Relaxed structures: P-4m2 InGaP2(001) [zincblende (100)] on R-3m Ba2NF(10-14)

4 cells of InGaP2(001) on 2 of Ba2NF(10-14), with [010] along [1-210]; the film is strained by +0.6% and −0.2% in the plane and −0.1% along its normal. The learned potential PET-MAD placed the film on the substrate, for up to three pairs of terminations. DFT then relaxed up to 6 Å on each side of the interface, with the rest of the substrate held and the rest of the film rigid, and the same atoms of each slab alone.

The strained slab of P-4m2 InGaP2(001) [zincblende (100)] alone (16 Ga, 16 In and 32 P atoms), relaxed in r2SCAN+rVV10:
64
Lattice="7.9535 0 0 0 8.0153 0 0 0 33.6" pbc="T T F"
Ga 7.891 3.882 6.496
Ga 3.914 7.89 6.496
P 2.131 3.883 6.599
P 5.696 3.882 6.599
P 1.72 7.89 6.599
P 6.108 7.89 6.599
In 1.924 1.879 8.234
In 5.9 1.879 8.234
In 1.924 5.887 8.234
In 5.901 5.886 8.234
P 3.912 1.882 9.802
P 7.889 1.874 9.801
P 3.912 5.882 9.801
P 7.889 5.889 9.802
Ga 3.913 3.882 11.101
Ga 7.89 3.882 11.101
Ga 3.913 7.889 11.101
Ga 7.89 7.889 11.101
P 1.925 3.882 12.411
P 5.902 3.882 12.411
P 1.925 7.889 12.411
P 5.902 7.889 12.411
In 1.925 1.878 13.95
In 5.902 1.878 13.95
In 1.925 5.885 13.95
In 5.902 5.885 13.95
P 3.913 1.878 15.502
P 7.89 1.878 15.502
P 3.913 5.885 15.502
P 7.89 5.885 15.502
Ga 3.913 3.882 16.802
Ga 7.89 3.882 16.802
Ga 3.913 7.889 16.802
Ga 7.89 7.889 16.802
P 1.925 3.882 18.112
P 5.902 3.882 18.112
P 1.925 7.889 18.112
P 5.902 7.889 18.112
In 1.925 1.878 19.651
In 5.902 1.878 19.651
In 1.925 5.885 19.651
In 5.902 5.885 19.651
P 3.913 1.878 21.204
P 7.89 1.878 21.204
P 3.913 5.885 21.204
P 7.89 5.885 21.204
Ga 3.913 3.882 22.503
Ga 7.89 3.882 22.503
Ga 3.913 7.889 22.503
Ga 7.89 7.889 22.503
P 1.922 3.879 23.801
P 5.905 3.88 23.802
P 1.928 7.888 23.802
P 5.899 7.886 23.801
In 5.901 1.875 25.348
In 1.924 5.883 25.348
In 1.928 1.876 25.352
In 5.905 5.884 25.352
P 3.917 1.695 26.994
P 7.891 2.061 26.993
P 7.893 5.703 26.994
P 3.914 6.068 26.993
Ga 3.916 3.882 27.072
Ga 7.893 7.89 27.072

The interface (32 Ba, 16 F, 16 Ga, 16 In, 16 N and 32 P atoms), relaxed in r2SCAN+rVV10:
128
Lattice="7.9535 0 0 0 8.0153 0 0 0 57.6" pbc="T T F"
Ba 0.005 0.511 7.138
Ba 3.982 0.511 7.138
F 2.002 6.34 7.325
F 5.978 6.34 7.325
Ba 3.97 4.147 7.364
Ba 7.947 4.147 7.364
N 1.993 2.205 7.486
N 5.97 2.205 7.486
F 0.005 0.23 9.933
F 3.982 0.23 9.933
Ba 1.984 2.364 10.028
Ba 5.961 2.364 10.028
N 0 4.272 10.048
N 3.976 4.272 10.048
Ba 1.987 6.12 10.152
Ba 5.963 6.12 10.152
F 1.988 2.158 12.931
F 5.965 2.158 12.931
Ba 0 4.276 12.851
Ba 3.977 4.276 12.851
N 1.988 6.165 12.931
N 5.965 6.165 12.931
Ba 0 0.039 13.012
Ba 3.977 0.039 13.012
Ba 1.988 6.249 15.674
Ba 5.965 6.249 15.674
N 0 0.123 15.754
N 3.977 0.123 15.754
Ba 1.988 2.012 15.834
Ba 5.965 2.012 15.834
F 0 4.131 15.754
F 3.977 4.131 15.754
Ba 0 0.207 18.496
Ba 3.977 0.207 18.496
N 1.988 2.096 18.577
N 5.965 2.096 18.577
F 1.988 6.104 18.577
F 5.965 6.104 18.577
Ba 0 3.985 18.657
Ba 3.977 3.985 18.657
Ba 1.988 2.18 21.319
Ba 5.965 2.18 21.319
F 0 0.061 21.4
F 3.977 0.061 21.4
N 0 4.069 21.4
N 3.977 4.069 21.4
Ba 1.988 5.958 21.48
Ba 5.965 5.958 21.48
Ba 7.941 4.118 24.142
Ba 3.981 4.118 24.167
Ba 3.939 7.953 24.201
F 1.954 1.963 24.303
F 6.063 2.071 24.315
N 5.964 6.003 24.262
N 1.979 6.021 24.389
Ba 7.896 7.877 24.421
N 4.256 0.343 26.648
F 0.406 3.667 26.704
F 3.993 3.953 26.972
Ba 1.925 5.869 26.986
Ba 6.044 2.045 27.145
Ba 5.628 6.309 27.097
N 0.03 7.922 27.139
Ba 2.241 1.719 27.304
In 0.027 7.845 29.221
In 4.052 3.893 30.132
P 1.657 3.83 30.212
P 6.446 3.853 30.211
P 2.321 7.822 30.215
P 5.72 7.849 30.253
Ga 2.018 1.751 31.593
Ga 6.083 1.769 31.606
Ga 2.002 5.907 31.601
Ga 6.09 5.929 31.613
P 4.047 1.849 32.916
P 4.043 5.817 32.914
P 0.076 1.817 32.957
P 0.072 5.849 32.968
In 0.07 3.833 34.48
In 4.047 3.833 34.48
In 0.07 7.841 34.48
In 4.047 7.841 34.48
P 2.059 3.833 36.033
P 6.035 3.833 36.033
P 2.059 7.841 36.033
P 6.035 7.841 36.033
Ga 2.058 1.829 37.332
Ga 6.035 1.829 37.332
Ga 2.058 5.837 37.332
Ga 6.035 5.837 37.332
P 0.07 1.829 38.642
P 4.047 1.829 38.642
P 0.07 5.837 38.642
P 4.047 5.837 38.642
In 0.07 3.833 40.181
In 4.047 3.833 40.181
In 0.07 7.841 40.181
In 4.047 7.841 40.181
P 2.059 3.833 41.734
P 6.035 3.833 41.734
P 2.059 7.841 41.734
P 6.035 7.841 41.734
Ga 2.058 1.829 43.033
Ga 6.035 1.829 43.033
Ga 2.058 5.837 43.033
Ga 6.035 5.837 43.033
P 0.07 1.829 44.343
P 4.047 1.829 44.343
P 0.07 5.837 44.343
P 4.047 5.837 44.343
In 0.07 3.833 45.882
In 4.047 3.833 45.882
In 0.07 7.841 45.882
In 4.047 7.841 45.882
P 2.046 3.831 47.433
P 6.049 3.836 47.433
P 2.072 7.843 47.433
P 6.023 7.839 47.433
Ga 2.051 1.831 48.762
Ga 6.032 1.83 48.756
Ga 2.055 5.838 48.756
Ga 6.027 5.839 48.762
P 0.063 1.483 50.154
P 4.045 2.194 50.151
P 4.04 5.491 50.154
P 0.068 6.202 50.151
In 0.065 3.844 50.478
In 4.042 7.851 50.478

The strained slab of P-4m2 InGaP2(001) [zincblende (100)] alone (16 Ga, 16 In and 32 P atoms), relaxed in r2SCAN+rVV10:
64
Lattice="7.9535 0 0 0 8.0153 0 0 0 33.6" pbc="T T F"
In 4.048 3.831 6.466
In 0.071 7.838 6.465
P 1.684 3.833 6.831
P 6.412 3.833 6.831
P 2.435 7.841 6.831
P 5.66 7.84 6.831
Ga 2.058 1.83 8.221
Ga 6.036 1.829 8.221
Ga 2.059 5.837 8.221
Ga 6.036 5.837 8.221
P 0.07 1.82 9.56
P 4.047 1.841 9.559
P 0.07 5.849 9.56
P 4.047 5.828 9.56
In 0.068 3.834 11.101
In 4.045 3.834 11.101
In 0.068 7.842 11.101
In 4.045 7.842 11.101
P 2.057 3.834 12.654
P 6.033 3.834 12.654
P 2.057 7.842 12.654
P 6.033 7.842 12.654
Ga 2.057 1.831 13.953
Ga 6.033 1.831 13.953
Ga 2.057 5.838 13.953
Ga 6.033 5.838 13.953
P 0.068 1.831 15.263
P 4.045 1.831 15.263
P 0.068 5.838 15.263
P 4.045 5.838 15.263
In 0.068 3.834 16.802
In 4.045 3.834 16.802
In 0.068 7.842 16.802
In 4.045 7.842 16.802
P 2.057 3.834 18.355
P 6.033 3.834 18.355
P 2.057 7.842 18.355
P 6.033 7.842 18.355
Ga 2.057 1.831 19.654
Ga 6.033 1.831 19.654
Ga 2.057 5.838 19.654
Ga 6.033 5.838 19.654
P 0.068 1.831 20.964
P 4.045 1.831 20.964
P 0.068 5.838 20.964
P 4.045 5.838 20.964
In 0.068 3.834 22.503
In 4.045 3.834 22.503
In 0.068 7.842 22.503
In 4.045 7.842 22.503
P 2.044 3.833 24.054
P 6.047 3.837 24.054
P 2.07 7.844 24.054
P 6.021 7.84 24.054
Ga 2.049 1.832 25.383
Ga 6.03 1.831 25.376
Ga 2.053 5.839 25.376
Ga 6.025 5.84 25.383
P 0.061 1.484 26.774
P 4.043 2.196 26.772
P 4.038 5.492 26.774
P 0.066 6.203 26.772
In 0.063 3.845 27.098
In 4.04 7.853 27.098
